Relaxed structures from a DFT study of Ta on Sn's site next to a vacancy of Sn in SnO2 (P42/mnm)

They can include metastable forms, forms that only their symmetry keeps from distorting, and reference structures, such as a clean host or a free molecule. Many lattices were held, and may come from another functional. Learned potentials proposed many of the starting structures, and made any amorphous part.

A supercell with the defect (80 O, 38 Sn and 1 Ta atoms, charge -3), relaxed in r2SCAN:
119
Lattice="9.5191 -4.7596 -6.4013 -4.7596 -9.5191 6.4013 -9.5191 4.7596 -6.4013" pbc="T T T"
Ta 0 0 -12.655
O 0.987 -0.995 -11.472
O 1.475 -3.343 -9.617
O -1.491 -1.489 -9.636
O -3.335 1.494 -9.618
O -3.851 -5.715 -7.993
O -0.931 -3.868 -7.989
O 3.803 -3.833 -8.015
Sn -2.324 -2.319 -8.05
Sn 2.337 -2.347 -7.996
O -3.863 -0.918 -7.993
O -5.704 0.924 -8.02
O 0.979 -0.989 -7.884
Sn 0 0 -6.516
O -3.314 -8.088 -6.419
O -1.459 -6.234 -6.385
O 3.295 -6.209 -6.406
Sn 0 -4.771 -6.399
Sn -4.755 -4.738 -6.411
Sn 4.726 -4.723 -6.402
O 1.506 -3.39 -6.373
O -3.305 -3.289 -6.44
O 6.147 -3.248 -6.414
O -6.219 -1.455 -6.403
O -1.476 -1.463 -6.384
Sn -4.772 0.018 -6.407
O -8.02 1.381 -6.413
O -3.383 1.511 -6.373
O -5.747 -8.524 -5.071
O -0.892 -8.605 -4.831
O 3.834 -8.584 -4.798
Sn -2.391 -7.165 -4.766
Sn -7.138 -7.128 -4.8
Sn 2.38 -7.139 -4.8
Sn 7.151 -7.114 -4.766
O -3.826 -5.654 -4.828
O 0.926 -5.695 -4.798
O 5.652 -5.674 -4.831
O -5.672 -3.81 -4.798
O -0.922 -3.826 -4.808
O 3.811 -3.834 -4.78
Sn -7.139 -2.38 -4.802
Sn -2.39 -2.38 -4.82
Sn 2.36 -2.362 -4.806
O -8.607 -0.949 -4.798
O -3.852 -0.925 -4.798
O 0.916 -0.92 -4.798
O -5.702 0.902 -4.794
Sn -7.14 2.369 -4.8
O -1.424 -11.014 -3.217
Sn -0.017 -9.528 -3.204
Sn 4.76 -9.532 -3.201
O 1.453 -8.066 -3.204
O 6.178 -8.106 -3.193
O -3.268 -8.031 -3.235
O -6.234 -6.176 -3.216
O -1.418 -6.173 -3.193
O 3.307 -6.213 -3.204
Sn -9.512 -4.77 -3.197
Sn -4.75 -4.779 -3.206
Sn 4.777 -4.751 -3.204
Sn 0 -4.747 -3.201
O -8.061 -3.307 -3.2
O -3.306 -3.302 -3.202
O 1.445 -3.295 -3.197
O -10.972 -1.457 -3.202
O -6.217 -1.453 -3.2
O -1.472 -1.456 -3.201
Sn -9.528 0.019 -3.205
Sn -4.766 0.01 -3.197
Sn 0 0 -3.205
O -3.3 1.449 -3.194
Sn 2.401 -11.913 -1.592
O 0.945 -10.444 -1.618
O -0.896 -8.601 -1.592
O 3.82 -8.597 -1.608
Sn -7.096 -7.173 -1.595
Sn -2.435 -7.201 -1.649
Sn 2.38 -7.139 -1.607
O -8.562 -5.687 -1.613
O -3.828 -5.651 -1.588
O 0.94 -5.682 -1.608
O -10.433 -3.846 -1.592
O -5.67 -3.812 -1.609
O -0.908 -3.804 -1.592
Sn -11.893 -2.388 -1.594
Sn -7.139 -2.38 -1.603
Sn -2.385 -2.372 -1.594
Sn 2.359 -2.366 -1.591
O -8.608 -0.949 -1.609
O -3.846 -0.914 -1.591
O 0.905 -0.907 -1.574
O -5.738 -8.53 -1.483
O -1.376 -11.031 0.029
O 3.26 -10.9 -0.012
Sn 0.013 -9.537 -0.006
O -3.283 -8.057 0.017
O 1.459 -8.065 -0.001
O -10.906 -6.272 -0.013
O -1.454 -6.23 -0.039
O -6.266 -6.129 0.028
Sn -9.485 -4.796 0
Sn -0.004 -4.781 -0.01
Sn -4.759 -4.749 0.002
O -8.054 -3.31 -0.004
O -3.301 -3.286 0.017
O -1.445 -1.432 -0.018
O 0.943 -10.421 1.607
O -5.675 -8.6 1.603
O -0.907 -8.594 1.603
Sn -7.12 -7.157 1.595
Sn -2.369 -7.139 1.582
O -8.57 -5.686 1.622
O -3.838 -5.693 1.593
O -0.934 -3.866 1.573
O -1.46 -10.968 3.207
O -3.288 -8.064 3.201
O -6.205 -6.224 3.204
O -5.664 -8.613 4.827
